Relaxed structures from a DFT study of the reaction GeH4(g) → GeH3* + H* (dissociative adsorption) at the two atoms of one dimer (bare Ge and bare Ge) on clean Ge(001)-2×1

They can include metastable forms and reference structures, such as a clean host or a free molecule. Learned potentials proposed many of the starting structures, and made any amorphous part.

A slab (Ge113H36), relaxed in r2SCAN+rVV10 with the first 64 atoms held:
149
Lattice="16.001 0 0 0 16.001 0 0 0 25" pbc="T T F"
H 2 0.829 6
H 6 0.829 6
H 10.001 0.829 6
H 14.001 0.829 6
H 2 3.171 6
H 6 3.171 6
H 10.001 3.171 6
H 14.001 3.171 6
H 2 4.829 6
H 6 4.829 6
H 10.001 4.829 6
H 14.001 4.829 6
H 2 7.171 6
H 6 7.171 6
H 10.001 7.171 6
H 14.001 7.171 6
H 2 8.83 6
H 6 8.83 6
H 10.001 8.83 6
H 14.001 8.83 6
H 2 11.172 6
H 6 11.172 6
H 10.001 11.172 6
H 14.001 11.172 6
H 2 12.83 6
H 6 12.83 6
H 10.001 12.83 6
H 14.001 12.83 6
H 2 15.172 6
H 6 15.172 6
H 10.001 15.172 6
H 14.001 15.172 6
Ge 2 2 7
Ge 6 2 7
Ge 10.001 2 7
Ge 14.001 2 7
Ge 2 6 7
Ge 6 6 7
Ge 10.001 6 7
Ge 14.001 6 7
Ge 2 10.001 7
Ge 6 10.001 7
Ge 10.001 10.001 7
Ge 14.001 10.001 7
Ge 2 14.001 7
Ge 6 14.001 7
Ge 10.001 14.001 7
Ge 14.001 14.001 7
Ge 0 2 8.414
Ge 4 2 8.414
Ge 8.001 2 8.414
Ge 12.001 2 8.414
Ge 0 6 8.414
Ge 4 6 8.414
Ge 8.001 6 8.414
Ge 12.001 6 8.414
Ge 0 10.001 8.414
Ge 4 10.001 8.414
Ge 8.001 10.001 8.414
Ge 12.001 10.001 8.414
Ge 0 14.001 8.414
Ge 4 14.001 8.414
Ge 8.001 14.001 8.414
Ge 12.001 14.001 8.414
Ge 4.06 0 9.823
Ge 7.985 0.001 9.827
Ge 12.061 0 9.826
Ge 15.985 0 9.828
Ge 4.026 3.999 9.824
Ge 7.942 4.001 9.826
Ge 12.017 3.997 9.819
Ge 15.949 4 9.822
Ge 4.064 8.001 9.823
Ge 7.973 8.001 9.823
Ge 12.041 8.001 9.821
Ge 15.99 8.001 9.824
Ge 4.025 12.001 9.824
Ge 7.943 12 9.827
Ge 12.018 12.004 9.819
Ge 15.949 12.001 9.824
Ge 2.03 0 11.148
Ge 1.981 3.996 11.14
Ge 9.981 3.999 11.144
Ge 2.033 8.002 11.145
Ge 10.013 8.002 11.149
Ge 1.981 12.002 11.143
Ge 9.983 12 11.144
Ge 10.031 0 11.151
Ge 6.023 0.002 11.33
Ge 14.025 -0.001 11.336
Ge 5.977 4.015 11.341
Ge 13.975 3.991 11.319
Ge 6.021 8 11.34
Ge 14.013 8.003 11.31
Ge 5.977 11.987 11.339
Ge 13.974 12.012 11.321
Ge 1.995 2.001 12.537
Ge 9.986 2 12.54
Ge 1.997 5.994 12.52
Ge 9.92 5.996 12.525
Ge 1.994 10.007 12.53
Ge 9.922 10.005 12.531
Ge 1.998 13.999 12.535
Ge 9.987 13.999 12.536
Ge 5.986 2.004 12.787
Ge 13.997 2.003 12.797
Ge 6.015 6.006 12.818
Ge 14.021 6.003 12.762
Ge 6.014 9.994 12.814
Ge 14.02 10.001 12.766
Ge 5.988 14 12.784
Ge 13.998 13.998 12.803
Ge 3.904 1.877 14.135
Ge 11.905 1.855 14.134
Ge 0.082 2.133 14.136
Ge 8.066 2.132 14.133
Ge 0.105 5.869 14.098
Ge 11.922 5.987 14.095
Ge 3.903 6.142 14.123
Ge 3.908 9.858 14.124
Ge 11.923 10.017 14.107
Ge 0.101 10.133 14.111
Ge 0.089 13.868 14.135
Ge 8.067 13.87 14.127
Ge 3.908 14.129 14.131
Ge 11.901 14.145 14.136
Ge 8.102 5.992 14.175
Ge 8.099 10.006 14.175
Ge 0.986 0.001 14.921
Ge 8.965 0 14.913
Ge 10.903 3.935 14.924
Ge 3.003 4.013 14.91
Ge 10.798 8.001 14.916
Ge 3.018 11.991 14.91
Ge 10.892 12.067 14.931
Ge 0.951 7.997 14.992
Ge 3.376 0.002 15.743
Ge 11.356 0.001 15.747
Ge 0.611 4.016 15.735
Ge 8.539 4.034 15.723
Ge 8.46 7.999 15.679
Ge 0.627 11.992 15.739
Ge 8.522 11.967 15.721
Ge 3.394 8.001 15.77
H 13.814 7.354 16.469
H 0.196 7.951 16.86
Ge 14.733 8.115 17.411
H 14.436 9.602 17.418
H 14.747 7.514 18.807
